Relaxed structures: R-3m KPrS2(0001) on I41/amd TbVO4(100)

6 cells of KPrS2(0001) on 2 of TbVO4(100), with [10-10] along [010]; the film is strained by −0.3% and −2.2% in the plane and +1.2% along its normal. The learned potential PET-MAD placed the film on the substrate, for up to three pairs of terminations. DFT then relaxed up to 6 Å on each side of the interface, with the rest of the substrate held and the rest of the film rigid, and the same atoms of each slab alone.

The interface (18 K, 96 O, 18 Pr, 36 S, 24 Tb and 24 V atoms), relaxed in r2SCAN+rVV10:
216
Lattice="0 7.1275 0 -12.5857 0 0 0 0 57.6" pbc="T T F"
O -6.7 0 6.837
O -0.407 0 6.837
O -7.455 3.56 6.836
O -1.162 3.56 6.836
O -9 1.299 7.97
O -2.707 1.299 7.97
O -11.447 2.259 7.969
O -5.154 2.259 7.969
V -6.297 3.562 8.022
V -0.004 3.562 8.022
O -11.448 4.865 7.964
O -5.155 4.865 7.964
O -8.997 5.822 7.968
O -2.704 5.822 7.968
V -7.857 7.125 8.024
V -1.564 7.125 8.024
Tb -9.395 3.56 8.159
Tb -3.102 3.56 8.159
Tb -11.053 7.125 8.158
Tb -4.76 7.125 8.158
O -7.361 3.563 9.398
O -1.068 3.563 9.398
O -6.793 7.122 9.4
O -0.5 7.122 9.4
O -9.905 3.564 10.331
O -3.613 3.564 10.331
O -10.543 7.124 10.332
O -4.25 7.124 10.332
V -9.437 0 11.641
V -3.144 0 11.641
O -8.35 1.311 11.646
O -2.057 1.311 11.646
O -12.098 2.252 11.647
O -5.805 2.252 11.647
V -11.012 3.563 11.64
Tb -7.855 3.563 11.62
V -4.72 3.563 11.64
Tb -1.562 3.563 11.62
O -12.102 4.873 11.648
O -5.809 4.873 11.648
Tb -6.301 7.127 11.622
Tb -0.008 7.127 11.622
O -8.35 5.816 11.651
O -2.057 5.816 11.651
O -10.533 0 12.943
O -4.24 0 12.943
O -9.919 3.564 12.943
O -3.626 3.564 12.943
O -6.773 0 13.878
O -0.48 0 13.878
O -7.386 3.564 13.878
O -1.093 3.564 13.878
Tb -11.012 0 15.192
V -7.866 0 15.192
Tb -4.72 0 15.192
V -1.573 0 15.192
O -8.959 1.314 15.192
O -2.667 1.314 15.192
O -11.492 2.249 15.192
O -5.199 2.249 15.192
Tb -9.439 3.564 15.192
V -6.293 3.564 15.192
Tb -3.146 3.564 15.192
V 0 3.564 15.192
O -11.492 4.878 15.192
O -5.199 4.878 15.192
O -8.959 5.813 15.192
O -2.667 5.813 15.192
O -6.773 0 16.507
O -0.48 0 16.507
O -7.386 3.564 16.507
O -1.093 3.564 16.507
O -10.533 0 17.442
O -4.24 0 17.442
O -9.919 3.564 17.442
O -3.626 3.564 17.442
V -9.439 0 18.756
Tb -6.293 0 18.756
V -3.146 0 18.756
Tb 0 0 18.756
O -8.346 1.314 18.756
O -2.053 1.314 18.756
O -12.106 2.249 18.756
O -5.813 2.249 18.756
V -11.012 3.564 18.756
Tb -7.866 3.564 18.756
V -4.72 3.564 18.756
Tb -1.573 3.564 18.756
O -12.106 4.878 18.756
O -5.813 4.878 18.756
O -8.346 5.813 18.756
O -2.053 5.813 18.756
O -10.533 0 20.071
O -4.24 0 20.071
O -9.919 3.564 20.071
O -3.626 3.564 20.071
O -6.773 0 21.006
O -0.48 0 21.006
O -7.386 3.564 21.006
O -1.093 3.564 21.006
Tb -10.997 0.002 22.311
V -7.86 0.002 22.314
Tb -4.702 0.003 22.318
V -1.569 0.003 22.313
O -8.952 1.31 22.307
O -2.661 1.311 22.305
O -11.499 2.254 22.306
O -5.207 2.255 22.309
Tb -9.456 3.562 22.318
V -6.3 3.563 22.316
Tb -3.164 3.563 22.314
V -0.005 3.562 22.312
O -11.503 4.876 22.327
O -5.211 4.877 22.331
O -8.948 5.816 22.328
O -2.658 5.817 22.329
O -6.744 0.02 23.629
O -0.458 0.021 23.63
O -7.412 3.545 23.634
O -1.121 3.545 23.627
O -10.5 0.04 24.573
O -4.193 0.051 24.591
O -9.964 3.52 24.584
O -3.661 3.521 24.583
Tb -7.896 3.576 25.809
Tb -1.607 3.581 25.787
Tb -12.552 7.115 25.794
Tb -6.266 7.111 25.796
V -9.453 0.003 25.944
V -3.16 0.014 25.974
V -11.003 3.56 25.961
V -4.706 3.553 25.957
O -12.137 4.87 25.961
O -5.836 4.867 25.971
O -8.316 5.823 25.953
O -2.034 5.824 25.978
O -8.311 1.303 26.079
O -1.999 1.304 26.111
O -12.154 2.264 26.087
O -5.858 2.257 26.092
O -10.601 0.007 27.149
O -4.323 0.01 27.165
O -3.561 3.537 27.164
O -9.839 3.575 27.154
K -5.085 1.825 29.146
K -9.556 1.717 29.151
K -1.129 1.76 29.241
S -7.344 2.93 30.982
S -11.584 2.93 31.059
S -3.134 2.945 31.109
S -9.46 6.545 31.11
S -1.066 6.542 31.099
S -5.242 6.561 31.089
Pr -7.352 0.561 32.621
Pr -9.447 4.143 32.559
Pr -5.266 4.159 32.577
Pr -1.055 4.154 32.632
Pr -11.547 0.553 32.664
Pr -3.164 0.554 32.68
S -9.442 1.773 34.21
S -5.27 1.776 34.218
S -1.057 1.759 34.244
S -11.53 5.283 34.212
S -7.36 5.288 34.184
S -3.172 5.286 34.22
K -11.55 2.919 36.314
K -7.354 2.919 36.314
K -3.159 2.919 36.314
K -9.452 6.482 36.314
K -5.257 6.482 36.314
K -1.061 6.482 36.314
S -11.55 0.552 38.431
S -7.354 0.552 38.431
S -3.159 0.552 38.431
S -9.452 4.115 38.431
S -5.257 4.115 38.431
S -1.062 4.115 38.431
Pr -9.452 1.731 40.006
Pr -5.257 1.731 40.006
Pr -1.062 1.731 40.006
Pr -11.55 5.295 40.006
Pr -7.354 5.295 40.006
Pr -3.159 5.295 40.006
S -11.549 2.91 41.581
S -7.354 2.91 41.581
S -3.159 2.91 41.581
S -9.452 6.474 41.581
S -5.257 6.474 41.581
S -1.061 6.474 41.581
K -11.55 0.543 43.698
K -7.354 0.543 43.698
K -3.159 0.543 43.698
K -9.452 4.107 43.698
K -5.257 4.107 43.698
K -1.061 4.107 43.698
S -9.454 1.699 45.776
S -5.258 1.699 45.776
S -1.063 1.699 45.776
S -11.551 5.313 45.778
S -7.356 5.313 45.778
S -3.161 5.313 45.778
Pr -11.555 2.914 47.344
Pr -7.36 2.914 47.344
Pr -3.165 2.914 47.344
Pr -9.456 6.448 47.409
Pr -5.26 6.448 47.409
Pr -1.065 6.448 47.409
S -9.454 4.058 48.941
S -5.258 4.058 48.941
S -1.063 4.058 48.941
S -11.552 0.537 48.999
S -7.357 0.537 48.999
S -3.161 0.537 48.999
K -9.454 1.711 50.783
K -5.259 1.711 50.783
K -1.064 1.711 50.783

The strained slab of R-3m KPrS2(0001) alone (18 K, 18 Pr and 36 S atoms), relaxed in r2SCAN+rVV10:
72
Lattice="0 7.1275 0 -12.5857 0 0 0 0 34.56" pbc="T T F"
K -9.452 1.744 6.544
K -5.256 1.744 6.544
K -1.062 1.744 6.544
S -11.55 2.93 8.301
S -7.355 2.93 8.301
S -3.159 2.93 8.301
S -9.452 6.534 8.361
S -5.257 6.534 8.361
S -1.062 6.534 8.361
Pr -11.55 0.545 9.937
Pr -7.355 0.545 9.937
Pr -3.159 0.545 9.938
Pr -9.452 4.148 9.873
Pr -5.257 4.148 9.872
Pr -1.062 4.148 9.872
S -9.452 1.764 11.483
S -5.257 1.765 11.483
S -1.062 1.765 11.483
S -11.55 5.277 11.469
S -7.355 5.277 11.469
S -3.16 5.277 11.47
K -11.55 2.913 13.589
K -7.355 2.913 13.589
K -3.16 2.913 13.589
K -9.453 6.477 13.589
K -5.257 6.477 13.589
K -1.062 6.477 13.589
S -11.55 0.546 15.706
S -7.355 0.546 15.706
S -3.16 0.546 15.706
S -9.453 4.11 15.706
S -5.258 4.11 15.706
S -1.062 4.11 15.706
Pr -9.453 1.725 17.281
Pr -5.258 1.725 17.281
Pr -1.062 1.725 17.281
Pr -11.55 5.289 17.281
Pr -7.355 5.289 17.281
Pr -3.16 5.289 17.281
S -11.55 2.904 18.856
S -7.355 2.904 18.856
S -3.16 2.904 18.856
S -9.453 6.468 18.856
S -5.257 6.468 18.856
S -1.062 6.468 18.856
K -11.55 0.537 20.973
K -7.355 0.537 20.973
K -3.16 0.537 20.973
K -9.453 4.101 20.973
K -5.257 4.101 20.973
K -1.062 4.101 20.973
S -9.454 1.693 23.051
S -5.259 1.693 23.051
S -1.064 1.693 23.051
S -11.552 5.307 23.053
S -7.357 5.307 23.053
S -3.162 5.307 23.053
Pr -11.556 2.908 24.619
Pr -7.361 2.908 24.619
Pr -3.165 2.908 24.619
Pr -9.456 6.442 24.684
Pr -5.261 6.442 24.684
Pr -1.066 6.442 24.684
S -9.454 4.052 26.215
S -5.259 4.052 26.215
S -1.064 4.052 26.215
S -11.553 0.531 26.274
S -7.357 0.531 26.274
S -3.162 0.531 26.274
K -9.455 1.705 28.058
K -5.26 1.705 28.058
K -1.065 1.705 28.058
